Relaxed structures from a DFT study of the reaction O-SiMe3* + SiH2(NEt2)2 → O-SiH2(NEt2)* + SiMe3(NEt2) (inhibitor's displacement; following O-H* + SiMe3(NMe2) → O-SiMe3* + HNMe2; the grafted Si is bonded to one O of the surface) on α-cristobalite SiO2(101) with 4.9 single silanols per nm²

They can include metastable forms and reference structures, such as a clean host or a free molecule. Learned potentials proposed many of the starting structures, and made any amorphous part.

A slab (C11H46N2O64Si34), relaxed in r2SCAN+rVV10 with the first 40 atoms held:
157
Lattice="12.8567 0 0 -2.0524 12.6918 0 0 0 27.5" pbc="T T F"
H 7.08 2.814 6
H 3.353 5.987 6
H -0.375 9.16 6
H 8.755 12.333 6
H 1.73 0.184 6.474
H 10.859 3.357 6.474
H 7.132 6.53 6.474
H 3.405 9.703 6.474
O 5.86 1.102 7.332
O 2.133 4.275 7.332
O 11.262 7.448 7.332
O 7.535 10.621 7.332
Si 6.589 2.542 7.355
Si 2.862 5.715 7.355
Si -0.866 8.888 7.355
Si 8.264 12.061 7.355
Si 2.254 0.294 7.843
O 9.266 0.518 7.774
Si 11.383 3.467 7.843
O 5.539 3.691 7.774
Si 7.656 6.64 7.843
O 1.812 6.864 7.774
Si 3.929 9.813 7.843
O 10.942 10.037 7.774
O 0 2.816 7.898
O 9.129 5.989 7.898
O 5.402 9.162 7.898
O 1.675 12.335 7.898
Si 5.232 0.017 8.345
O 2.383 1.84 8.29
Si 1.505 3.19 8.345
O 11.512 5.013 8.29
Si 10.634 6.363 8.345
O 7.785 8.186 8.29
Si 6.907 9.536 8.345
O 4.058 11.358 8.29
O 7.806 2.577 8.414
O 4.078 5.75 8.414
O 0.351 8.923 8.414
O 9.48 12.096 8.414
Si 9.103 1.721 8.842
O 10.409 2.671 8.866
Si 5.38 4.893 8.853
O 6.681 5.85 8.862
Si 1.649 8.064 8.856
O 2.953 9.018 8.865
Si 10.775 11.239 8.854
O -0.772 12.186 8.866
O 5.24 0.618 9.846
O 1.559 3.812 9.83
O 10.688 7.006 9.821
O 6.938 10.174 9.825
O 8.866 1.145 10.328
O 5.214 4.328 10.357
O 1.448 7.496 10.357
O 10.534 10.692 10.355
O 9.262 5.293 11.199
O 5.475 8.506 11.224
Si 4.631 0.381 11.323
O 0.191 2.086 11.255
Si 0.933 3.523 11.286
Si 10.031 6.716 11.258
Si 6.279 9.912 11.269
O 1.782 11.661 11.342
O -0.126 4.704 11.611
O 8.99 7.896 11.607
O 5.276 11.12 11.63
O 3.625 1.592 11.682
Si 9.424 1.333 11.83
Si 5.71 4.545 11.885
Si 1.931 7.662 11.894
Si 11.045 10.839 11.883
O 10.891 0.683 11.952
O -0.339 10.196 12.006
O 7.183 3.928 12.122
O 3.415 7.064 12.097
O 9.566 2.891 12.239
Si 8.737 4.271 12.348
O 5.824 6.113 12.263
O 2.017 9.213 12.34
O 5.818 0.392 12.418
Si 12.403 1.092 12.364
O 2.09 3.572 12.41
O 11.186 6.71 12.391
Si 4.952 7.467 12.357
O 7.445 9.885 12.39
Si 1.177 10.596 12.399
O -1.695 12.377 12.369
Si -0.359 5.829 12.749
O 8.405 0.581 12.829
Si 3.43 2.746 12.809
O 4.67 3.78 12.846
O 0.909 6.831 12.841
Si 8.757 9.017 12.751
O 10.032 10.009 12.841
Si 5.102 12.251 12.781
O 12.504 1.88 13.771
O 8.982 4.963 13.809
O 5.105 8.166 13.824
O 1.276 11.237 13.875
H 9.901 4.947 14.115
H -0.386 4.177 14.237
O -0.705 5.088 14.162
H 8.687 7.352 14.239
H 6.005 8.227 14.172
O 8.432 8.281 14.169
O 5.009 11.563 14.246
O 3.306 2.108 14.291
H 4.67 10.662 14.279
H 2.94 1.222 14.354
H 8.237 11.899 14.378
H 12.066 1.5 14.598
H 9.703 1.745 14.71
H 0.13 8.482 14.842
H -1.167 9.669 15.016
H 10.534 11.684 15.327
H 3.091 9.246 15.411
C -0.213 9.338 15.431
Si 1.07 10.687 15.434
Si 9.102 11.963 15.576
C 9.975 1.808 15.765
N 11.179 0.983 15.975
H 10.242 2.854 15.951
H 6.645 10.852 15.972
H -0.347 12.638 15.997
C 2.689 10.022 16.07
H 0.704 2.434 16.197
H 3.431 10.817 16.169
H 8.41 0.425 16.332
H 7.952 2.122 16.442
H -0.397 8.979 16.448
C 0.546 12.174 16.425
H 3.392 0.233 16.461
H 7.153 9.264 16.504
C 8.77 1.418 16.608
H 9.817 8.345 16.55
H 12.215 3.462 16.712
N 8.586 10.788 16.698
C 7.201 10.332 16.756
C -0.041 2.59 16.98
H 2.55 9.569 17.055
C 11.954 1.35 17.174
H 12.602 0.505 17.434
H 10.511 10.586 17.433
H 0.308 11.898 17.456
C 9.573 8.663 17.565
C 9.515 10.183 17.646
H 9.004 1.419 17.675
H 8.624 8.204 17.847
H 0.487 2.83 17.905
H 11.28 1.486 18.029
H 5.478 10.264 18.053
C 6.526 10.567 18.102
H 10.337 8.282 18.246
H 6.565 11.622 18.378
H 9.275 10.486 18.675
H 7 9.99 18.898

A slab (C11H46N2O64Si34), relaxed in r2SCAN+rVV10 with the first 40 atoms held:
157
Lattice="12.8567 0 0 -2.0524 12.6918 0 0 0 27.5" pbc="T T F"
H 7.08 2.814 6
H 3.353 5.987 6
H -0.375 9.16 6
H 8.755 12.333 6
H 1.73 0.184 6.474
H 10.859 3.357 6.474
H 7.132 6.53 6.474
H 3.405 9.703 6.474
O 5.86 1.102 7.332
O 2.133 4.275 7.332
O 11.262 7.448 7.332
O 7.535 10.621 7.332
Si 6.589 2.542 7.355
Si 2.862 5.715 7.355
Si -0.866 8.888 7.355
Si 8.264 12.061 7.355
Si 2.254 0.294 7.843
O 9.266 0.518 7.774
Si 11.383 3.467 7.843
O 5.539 3.691 7.774
Si 7.656 6.64 7.843
O 1.812 6.864 7.774
Si 3.929 9.813 7.843
O 10.942 10.037 7.774
O 0 2.816 7.898
O 9.129 5.989 7.898
O 5.402 9.162 7.898
O 1.675 12.335 7.898
Si 5.232 0.017 8.345
O 2.383 1.84 8.29
Si 1.505 3.19 8.345
O 11.512 5.013 8.29
Si 10.634 6.363 8.345
O 7.785 8.186 8.29
Si 6.907 9.536 8.345
O 4.058 11.358 8.29
O 7.806 2.577 8.414
O 4.078 5.75 8.414
O 0.351 8.923 8.414
O 9.48 12.096 8.414
Si 9.104 1.721 8.843
O 10.409 2.672 8.866
Si 5.38 4.893 8.853
O 6.68 5.85 8.862
Si 1.648 8.065 8.855
O 2.953 9.017 8.865
Si 10.776 11.24 8.852
O -0.771 12.187 8.866
O 5.243 0.621 9.843
O 1.56 3.812 9.83
O 10.694 7.006 9.82
O 6.933 10.163 9.833
O 8.878 1.139 10.328
O 5.213 4.326 10.356
O 1.438 7.499 10.356
O 10.532 10.693 10.351
O 9.25 5.302 11.191
O 5.467 8.509 11.248
Si 4.631 0.379 11.317
O 0.182 2.089 11.251
Si 0.93 3.524 11.284
Si 10.029 6.72 11.253
Si 6.283 9.908 11.285
O 1.789 11.655 11.331
O -0.126 4.707 11.606
O 8.996 7.908 11.595
O 3.618 1.586 11.674
O 5.29 11.123 11.654
Si 9.428 1.338 11.832
Si 5.707 4.54 11.885
Si 1.924 7.66 11.892
Si 11.049 10.844 11.876
O 10.891 0.681 11.98
O -0.337 10.194 11.993
O 7.182 3.926 12.122
O 3.405 7.051 12.082
O 9.574 2.901 12.222
Si 8.736 4.275 12.339
O 5.817 6.107 12.267
O 2.016 9.21 12.343
O 5.814 0.395 12.415
Si 12.41 1.093 12.368
O 2.087 3.569 12.409
O 11.179 6.705 12.392
Si 4.937 7.457 12.366
O 7.446 9.87 12.409
Si 1.177 10.595 12.39
O -1.682 12.383 12.357
Si -0.363 5.827 12.747
O 8.4 0.604 12.833
Si 3.425 2.738 12.804
O 4.668 3.77 12.843
O 0.901 6.834 12.842
Si 8.773 9.015 12.754
O 10.034 10.025 12.837
Si 5.103 12.266 12.791
O 12.527 1.879 13.774
O 8.984 4.963 13.802
O 5.055 8.135 13.843
O 1.268 11.248 13.862
H 9.904 4.944 14.107
H -0.384 4.17 14.229
O -0.707 5.08 14.158
H 8.728 7.326 14.211
H 5.937 8.191 14.231
O 8.506 8.265 14.174
H 2.971 1.187 14.329
O 3.297 2.091 14.281
H 4.624 10.733 14.34
O 5.01 11.612 14.27
H 12.078 1.514 14.602
H 8.008 11.91 14.597
H 9.783 1.911 14.652
H 0.125 8.492 14.789
H -1.193 9.654 14.98
H 10.381 11.663 15.26
C -0.233 9.333 15.391
H 3.073 9.302 15.444
Si 1.027 10.702 15.418
H 6.556 9.959 15.524
C 10.005 1.947 15.72
Si 9.01 12.03 15.68
H 10.313 2.976 15.931
H -0.438 12.632 15.929
N 11.162 1.069 15.98
C 2.645 10.076 16.089
H 8.325 0.659 16.154
H 0.743 2.436 16.175
H 3.368 10.888 16.19
H 7.983 2.376 16.332
H -0.412 8.955 16.401
C 0.447 12.183 16.388
H 3.279 0.256 16.45
C 8.742 1.609 16.496
H 7.105 8.678 16.607
C 6.58 9.632 16.565
H -0.56 3.535 16.651
H 9.756 8.477 16.693
C 0 2.645 16.947
H 5.55 9.488 16.903
N 8.649 10.981 16.979
H 2.506 9.631 17.079
C 11.942 1.45 17.173
C 7.28 10.693 17.407
H 10.666 10.71 17.381
H 6.685 11.611 17.378
H 0.181 11.905 17.412
H 12.55 0.589 17.471
H 8.933 1.545 17.57
C 9.693 8.83 17.724
C 9.705 10.353 17.764
H 0.532 2.889 17.869
H 11.264 1.644 18.014
H 8.783 8.426 18.171
H 10.541 8.431 18.286
H 7.307 10.387 18.459
H 9.641 10.69 18.81

A slab (C11H46N2O64Si34), relaxed in r2SCAN+rVV10 with the first 40 atoms held:
157
Lattice="12.8567 0 0 -2.0524 12.6918 0 0 0 27.5" pbc="T T F"
H 7.08 2.814 6
H 3.353 5.987 6
H -0.375 9.16 6
H 8.755 12.333 6
H 1.73 0.184 6.474
H 10.859 3.357 6.474
H 7.132 6.53 6.474
H 3.405 9.703 6.474
O 5.86 1.102 7.332
O 2.133 4.275 7.332
O 11.262 7.448 7.332
O 7.535 10.621 7.332
Si 6.589 2.542 7.355
Si 2.862 5.715 7.355
Si -0.866 8.888 7.355
Si 8.264 12.061 7.355
Si 2.254 0.294 7.843
O 9.266 0.518 7.774
Si 11.383 3.467 7.843
O 5.539 3.691 7.774
Si 7.656 6.64 7.843
O 1.812 6.864 7.774
Si 3.929 9.813 7.843
O 10.942 10.037 7.774
O 0 2.816 7.898
O 9.129 5.989 7.898
O 5.402 9.162 7.898
O 1.675 12.335 7.898
Si 5.232 0.017 8.345
O 2.383 1.84 8.29
Si 1.505 3.19 8.345
O 11.512 5.013 8.29
Si 10.634 6.363 8.345
O 7.785 8.186 8.29
Si 6.907 9.536 8.345
O 4.058 11.358 8.29
O 7.806 2.577 8.414
O 4.078 5.75 8.414
O 0.351 8.923 8.414
O 9.48 12.096 8.414
Si 9.103 1.721 8.84
O 10.409 2.671 8.866
Si 5.38 4.893 8.853
O 6.68 5.85 8.862
Si 1.649 8.064 8.855
O 2.952 9.018 8.866
Si 10.776 11.24 8.859
O -0.771 12.186 8.865
O 5.248 0.618 9.844
O 1.557 3.804 9.834
O 10.679 7.007 9.822
O 6.939 10.174 9.825
O 8.856 1.141 10.321
O 5.21 4.325 10.355
O 1.448 7.486 10.353
O 10.543 10.716 10.371
O 9.248 5.302 11.204
O 5.478 8.495 11.211
Si 4.625 0.379 11.313
O 0.175 2.093 11.27
Si 0.926 3.526 11.29
Si 10.023 6.723 11.262
Si 6.272 9.907 11.264
O 1.768 11.665 11.328
O -0.127 4.714 11.604
O 8.991 7.911 11.617
O 5.252 11.104 11.617
O 3.622 1.595 11.661
Si 9.408 1.328 11.824
O 10.876 0.682 11.942
Si 5.7 4.537 11.885
Si 1.926 7.659 11.89
Si 11.035 10.868 11.907
O -0.349 10.226 12.047
O 7.174 3.924 12.124
O 3.412 7.069 12.104
O 9.55 2.888 12.229
Si 8.728 4.271 12.347
O 5.815 6.104 12.265
O 2.007 9.214 12.318
O 5.799 0.382 12.424
Si 12.373 1.112 12.383
O 2.083 3.575 12.417
O 11.182 6.714 12.391
Si 4.953 7.464 12.352
O 7.43 9.892 12.393
Si 1.181 10.602 12.399
O -1.715 12.403 12.41
Si -0.364 5.831 12.748
O 8.387 0.563 12.809
Si 3.417 2.734 12.8
O 4.659 3.769 12.842
O 0.903 6.836 12.842
Si 8.748 9.032 12.759
Si 5.086 12.235 12.77
O 10.015 10.032 12.853
O 12.43 1.947 13.768
O 8.976 4.958 13.81
O 5.126 8.173 13.813
O 1.339 11.231 13.877
H 9.895 4.94 14.117
H -0.417 4.159 14.211
O -0.706 5.083 14.157
H 6.028 8.214 14.157
O 8.415 8.298 14.177
H 4.72 10.615 14.248
O 4.989 11.54 14.232
H 3.273 1.098 14.303
O 3.248 2.059 14.262
H 8.693 7.378 14.26
H 8.419 12.141 14.494
H 12.068 1.611 14.641
H 9.447 2.093 14.689
H 0.045 8.511 14.82
H -1.15 9.789 15.068
H 3.096 9.034 15.219
C -0.209 9.378 15.439
Si 1.182 10.615 15.422
H 10.686 11.775 15.403
H 8.746 0.761 15.605
C 9.149 1.772 15.686
Si 9.273 12.106 15.7
H 6.795 10.945 15.799
H 1.069 2.471 15.895
C 2.759 9.778 15.945
H 8.342 2.427 16.02
H 2.108 0.017 16.08
H 3.558 10.505 16.097
N 11.494 1.08 16.247
H 3.812 0.048 16.537
H -0.38 9.011 16.455
C 0.869 12.107 16.487
H 7.152 9.438 16.613
C 10.311 1.862 16.651
H 10.616 2.91 16.748
C 7.235 10.527 16.708
N 8.642 10.911 16.738
H -0.081 3.469 16.802
H 9.835 8.464 16.75
C 0.554 2.581 16.851
H 2.604 9.255 16.893
H 0.417 0.47 17.188
C 12.606 1.333 17.188
H 0.603 11.831 17.51
H 1.31 2.76 17.618
H 9.992 1.54 17.654
C 9.519 8.801 17.738
H 10.483 10.715 17.666
C 9.467 10.323 17.787
H 5.391 10.711 17.821
C 6.439 11.002 17.917
H 8.547 8.356 17.956
H 6.485 12.09 18.006
H 12.2 1.407 18.206
H 10.226 8.426 18.482
H 6.816 10.569 18.846
H 9.133 10.65 18.781

A slab (C11H46N2O64Si34), relaxed in r2SCAN+rVV10 with the first 40 atoms held:
157
Lattice="12.8567 0 0 -2.0524 12.6918 0 0 0 27.5" pbc="T T F"
H 7.08 2.814 6
H 3.353 5.987 6
H -0.375 9.16 6
H 8.755 12.333 6
H 1.73 0.184 6.474
H 10.859 3.357 6.474
H 7.132 6.53 6.474
H 3.405 9.703 6.474
O 5.86 1.102 7.332
O 2.133 4.275 7.332
O 11.262 7.448 7.332
O 7.535 10.621 7.332
Si 6.589 2.542 7.355
Si 2.862 5.715 7.355
Si -0.866 8.888 7.355
Si 8.264 12.061 7.355
Si 2.254 0.294 7.843
O 9.266 0.518 7.774
Si 11.383 3.467 7.843
O 5.539 3.691 7.774
Si 7.656 6.64 7.843
O 1.812 6.864 7.774
Si 3.929 9.813 7.843
O 10.942 10.037 7.774
O 0 2.816 7.898
O 9.129 5.989 7.898
O 5.402 9.162 7.898
O 1.675 12.335 7.898
Si 5.232 0.017 8.345
O 2.383 1.84 8.29
Si 1.505 3.19 8.345
O 11.512 5.013 8.29
Si 10.634 6.363 8.345
O 7.785 8.186 8.29
Si 6.907 9.536 8.345
O 4.058 11.358 8.29
O 7.806 2.577 8.414
O 4.078 5.75 8.414
O 0.351 8.923 8.414
O 9.48 12.096 8.414
Si 9.109 1.72 8.848
Si 10.776 11.239 8.845
O 10.408 2.678 8.863
Si 5.377 4.893 8.856
O 6.68 5.846 8.864
Si 1.648 8.065 8.853
O 2.953 9.018 8.865
O -0.773 12.189 8.866
O 1.543 3.844 9.817
O 10.651 7.002 9.826
O 6.942 10.16 9.829
O 5.262 0.61 9.85
O 8.945 1.137 10.343
O 10.533 10.676 10.337
O 5.18 4.331 10.358
O 1.433 7.5 10.352
O 0.133 2.131 11.204
Si 4.64 0.368 11.319
Si 0.885 3.566 11.256
O 9.2 5.366 11.275
Si 10 6.771 11.281
O 5.454 8.541 11.277
Si 6.278 9.937 11.277
O 1.781 11.656 11.33
O 3.631 1.589 11.647
O -0.159 4.743 11.611
O 8.998 7.987 11.625
O 5.293 11.175 11.588
Si 11.075 10.856 11.847
Si 9.438 1.38 11.864
Si 5.673 4.532 11.89
Si 1.933 7.664 11.883
O -0.327 10.178 11.974
O 10.909 0.759 12.125
O 7.141 3.9 12.099
O 3.41 7.046 12.061
O 9.554 2.946 12.219
O 5.787 6.094 12.288
O 2.037 9.214 12.332
O -1.621 12.413 12.258
Si 12.465 1.109 12.351
O 2.048 3.583 12.379
Si 8.678 4.296 12.38
O 11.18 6.765 12.388
Si 4.938 7.464 12.379
O 7.438 9.927 12.404
Si 1.182 10.588 12.388
O 5.79 0.369 12.457
O 8.388 0.626 12.83
Si 3.373 2.737 12.758
O 4.633 3.742 12.85
Si -0.379 5.875 12.752
O 0.906 6.854 12.839
Si 8.782 9.105 12.777
O 10.038 10.121 12.844
Si 5.109 12.254 12.79
O -0.156 1.81 13.809
O 8.817 4.904 13.876
O 5.179 8.056 13.873
O 1.241 11.23 13.865
H 0.761 1.811 14.12
H 4.989 8.985 14.056
O 2.997 2.047 14.189
H 9.704 5.125 14.184
O -0.718 5.163 14.175
O 5.013 11.478 14.195
H -0.435 4.248 14.283
O 8.656 8.45 14.255
H 3.434 1.216 14.404
H 7.864 7.93 14.428
H 8.008 12.334 14.374
H -0.237 8.614 14.716
H 5.712 11.649 14.908
H 8.222 10.721 15.031
H -1.364 9.918 15.084
C 8.134 11.775 15.306
H 10.261 12.028 15.338
H 2.75 8.886 15.358
C -0.428 9.45 15.395
Si 1.007 10.636 15.409
H 8.989 1.252 15.667
H 3.422 10.448 15.84
C 2.563 9.783 15.955
C 9.414 12.224 15.999
H 1.852 0.006 16.085
H 6.59 0.622 16.086
N 6.892 11.917 16.102
H 11.462 0.603 16.206
H 6.406 9.428 16.151
H -0.582 9.029 16.392
H 3.561 0.102 16.541
C 8.71 0.619 16.518
C 0.646 12.125 16.471
H 8.993 9.223 16.702
C 7.266 0.907 16.895
H 9.574 11.686 16.934
H 2.503 9.475 17.002
H 7.145 1.975 17.08
Si 6.589 10.524 17.132
H 9.373 0.906 17.345
H 0.393 11.818 17.489
H 7.824 7.287 17.715
H 6.962 0.374 17.796
C 8.897 9.158 17.789
H 9.58 7.105 17.852
H 5.371 10.826 17.916
C 8.722 7.696 18.181
H 9.84 9.545 18.196
N 7.789 10.005 18.231
H 8.625 7.579 19.262
H 8.438 12.516 19.272
H 9.8 11.422 19.517
C 7.852 10.458 19.613
C 8.781 11.647 19.837
H 6.841 10.723 19.938
H 8.167 9.622 20.248
H 8.816 11.918 20.894

A slab (C4H27NO64Si33), relaxed in r2SCAN+rVV10 with the first 40 atoms held:
129
Lattice="12.8567 0 0 -2.0524 12.6918 0 0 0 27.5" pbc="T T F"
H 7.08 2.814 6
H 3.353 5.987 6
H -0.375 9.16 6
H 8.755 12.333 6
H 1.73 0.184 6.474
H 10.859 3.357 6.474
H 7.132 6.53 6.474
H 3.405 9.703 6.474
O 5.86 1.102 7.332
O 2.133 4.275 7.332
O 11.262 7.448 7.332
O 7.535 10.621 7.332
Si 6.589 2.542 7.355
Si 2.862 5.715 7.355
Si -0.866 8.888 7.355
Si 8.264 12.061 7.355
Si 2.254 0.294 7.843
O 9.266 0.518 7.774
Si 11.383 3.467 7.843
O 5.539 3.691 7.774
Si 7.656 6.64 7.843
O 1.812 6.864 7.774
Si 3.929 9.813 7.843
O 10.942 10.037 7.774
O 0 2.816 7.898
O 9.129 5.989 7.898
O 5.402 9.162 7.898
O 1.675 12.335 7.898
Si 5.232 0.017 8.345
O 2.383 1.84 8.29
Si 1.505 3.19 8.345
O 11.512 5.013 8.29
Si 10.634 6.363 8.345
O 7.785 8.186 8.29
Si 6.907 9.536 8.345
O 4.058 11.358 8.29
O 7.806 2.577 8.414
O 4.078 5.75 8.414
O 0.351 8.923 8.414
O 9.48 12.096 8.414
Si 10.775 11.238 8.849
Si 9.109 1.72 8.853
O 10.408 2.678 8.863
Si 5.377 4.892 8.859
O 6.68 5.846 8.864
Si 1.65 8.065 8.854
O 2.953 9.02 8.864
O -0.774 12.187 8.866
O 5.233 0.627 9.846
O 1.523 3.854 9.807
O 10.668 7.01 9.82
O 6.946 10.171 9.823
O 10.529 10.667 10.339
O 8.949 1.155 10.358
O 5.187 4.334 10.367
O 1.452 7.5 10.356
O 0.145 2.132 11.228
Si 0.876 3.579 11.25
O 9.202 5.336 11.209
O 5.474 8.504 11.224
Si 4.608 0.388 11.318
Si 9.99 6.751 11.254
Si 6.267 9.919 11.257
O 1.75 11.671 11.305
O -0.184 4.75 11.595
O 8.969 7.952 11.59
O 5.259 11.135 11.575
O 3.605 1.598 11.693
Si 9.424 1.374 11.894
Si 5.661 4.536 11.906
Si 1.917 7.684 11.897
Si 11.033 10.842 11.864
O -0.359 10.185 12.02
O 7.14 3.937 12.141
O 3.398 7.095 12.129
O 10.902 0.784 12.159
O 9.521 2.941 12.276
O 2.059 3.65 12.339
O 5.771 6.102 12.296
O 2.011 9.241 12.32
O -1.664 12.398 12.271
O 5.785 0.375 12.428
Si 12.462 1.117 12.381
Si 8.686 4.316 12.366
O 11.145 6.756 12.388
Si 4.94 7.483 12.372
O 7.418 9.926 12.393
Si 1.158 10.609 12.372
Si -0.4 5.877 12.74
Si 8.734 9.06 12.749
O 8.37 0.586 12.826
Si 3.338 2.764 12.793
O 0.877 6.864 12.829
O 10.002 10.063 12.84
Si 5.084 12.233 12.759
O 4.633 3.738 12.867
O -0.12 1.814 13.83
O 8.918 5.039 13.812
O 5.136 8.212 13.822
O 1.271 11.276 13.834
H 0.819 1.877 14.082
O 2.857 2.164 14.21
H 9.822 4.989 14.154
O -0.753 5.153 14.157
H 6.038 8.201 14.172
O 8.4 8.316 14.158
H 4.884 10.518 14.166
O 4.969 11.478 14.188
H -0.403 4.265 14.295
H 8.693 7.402 14.251
H 3.261 1.412 14.731
H 5.651 1.523 14.855
Si 0.666 11.489 15.332
H -0.792 11.749 15.286
H 3.253 11.943 15.733
C 5.696 1.336 15.93
N 3.46 0.217 15.996
H 0.973 10.268 16.116
H 6.743 1.194 16.201
C 4.902 0.094 16.299
H 5.331 2.227 16.445
H 1.734 1.252 16.551
C 2.689 0.972 17.004
H 3.219 1.907 17.203
H 2.989 12.548 17.36
H -0.229 12.021 18.128
C 2.434 0.218 18.303
H 1.311 12.593 18.777
H 1.9 0.855 19.01

A slab (C4H27NO64Si33), relaxed in r2SCAN+rVV10 with the first 40 atoms held:
129
Lattice="12.8567 0 0 -2.0524 12.6918 0 0 0 27.5" pbc="T T F"
H 7.08 2.814 6
H 3.353 5.987 6
H -0.375 9.16 6
H 8.755 12.333 6
H 1.73 0.184 6.474
H 10.859 3.357 6.474
H 7.132 6.53 6.474
H 3.405 9.703 6.474
O 5.86 1.102 7.332
O 2.133 4.275 7.332
O 11.262 7.448 7.332
O 7.535 10.621 7.332
Si 6.589 2.542 7.355
Si 2.862 5.715 7.355
Si -0.866 8.888 7.355
Si 8.264 12.061 7.355
Si 2.254 0.294 7.843
O 9.266 0.518 7.774
Si 11.383 3.467 7.843
O 5.539 3.691 7.774
Si 7.656 6.64 7.843
O 1.812 6.864 7.774
Si 3.929 9.813 7.843
O 10.942 10.037 7.774
O 0 2.816 7.898
O 9.129 5.989 7.898
O 5.402 9.162 7.898
O 1.675 12.335 7.898
Si 5.232 0.017 8.345
O 2.383 1.84 8.29
Si 1.505 3.19 8.345
O 11.512 5.013 8.29
Si 10.634 6.363 8.345
O 7.785 8.186 8.29
Si 6.907 9.536 8.345
O 4.058 11.358 8.29
O 7.806 2.577 8.414
O 4.078 5.75 8.414
O 0.351 8.923 8.414
O 9.48 12.096 8.414
Si 10.775 11.238 8.849
Si 9.109 1.721 8.852
O 10.408 2.679 8.863
Si 5.376 4.891 8.859
O 6.68 5.845 8.864
Si 1.65 8.065 8.855
O 2.953 9.02 8.865
O -0.773 12.187 8.866
O 5.233 0.624 9.849
O 1.522 3.86 9.803
O 10.668 7.007 9.822
O 6.952 10.169 9.822
O 10.53 10.671 10.342
O 8.946 1.155 10.356
O 5.186 4.332 10.366
O 1.452 7.505 10.359
O 0.152 2.133 11.225
Si 0.879 3.583 11.247
O 9.201 5.338 11.217
O 5.477 8.502 11.222
Si 4.611 0.387 11.323
Si 9.992 6.751 11.257
Si 6.27 9.917 11.255
O 1.751 11.671 11.312
O -0.184 4.75 11.595
O 8.973 7.955 11.593
O 5.261 11.134 11.566
O 3.609 1.597 11.7
Si 9.426 1.373 11.889
Si 5.66 4.531 11.906
Si 1.917 7.686 11.9
Si 11.034 10.847 11.867
O -0.36 10.188 12.026
O 10.906 0.784 12.148
O 7.14 3.931 12.138
O 3.4 7.098 12.128
O 9.524 2.939 12.273
O 2.067 3.659 12.329
O 5.771 6.098 12.294
O 2.009 9.242 12.331
O -1.662 12.401 12.278
O 5.788 0.367 12.435
Si 12.464 1.121 12.377
Si 8.685 4.312 12.368
O 11.146 6.754 12.392
Si 4.943 7.48 12.37
O 7.418 9.926 12.393
Si 1.157 10.61 12.378
Si -0.398 5.875 12.742
O 8.374 0.584 12.823
Si 3.336 2.765 12.798
O 0.878 6.864 12.832
Si 8.736 9.063 12.751
O 10.002 10.068 12.842
Si 5.091 12.228 12.754
O 4.636 3.735 12.872
O -0.13 1.823 13.826
O 8.911 5.023 13.822
O 5.144 8.206 13.82
O 1.269 11.28 13.841
H 0.806 1.885 14.089
O 2.838 2.18 14.21
H 9.815 4.975 14.163
O -0.745 5.146 14.158
H 6.045 8.19 14.171
O 8.402 8.321 14.161
H 4.909 10.505 14.158
O 4.994 11.466 14.18
H -0.411 4.249 14.28
H 8.701 7.409 14.257
H 3.202 1.445 14.797
H 5.573 1.726 14.886
Si 0.677 11.487 15.343
H -0.794 11.634 15.307
H 3.22 12.054 15.455
C 5.665 1.403 15.924
N 3.436 0.257 15.986
H 6.725 1.25 16.133
C 4.905 0.108 16.161
H 1.068 10.324 16.178
H 1.639 2.404 16.4
H 0.75 0.878 16.481
H 5.306 2.213 16.563
C 1.484 1.502 16.992
C 2.799 0.775 17.224
H 3.056 12.411 17.168
H 3.51 1.464 17.685
H 0.605 12.649 17.947
H 1.057 1.793 17.953
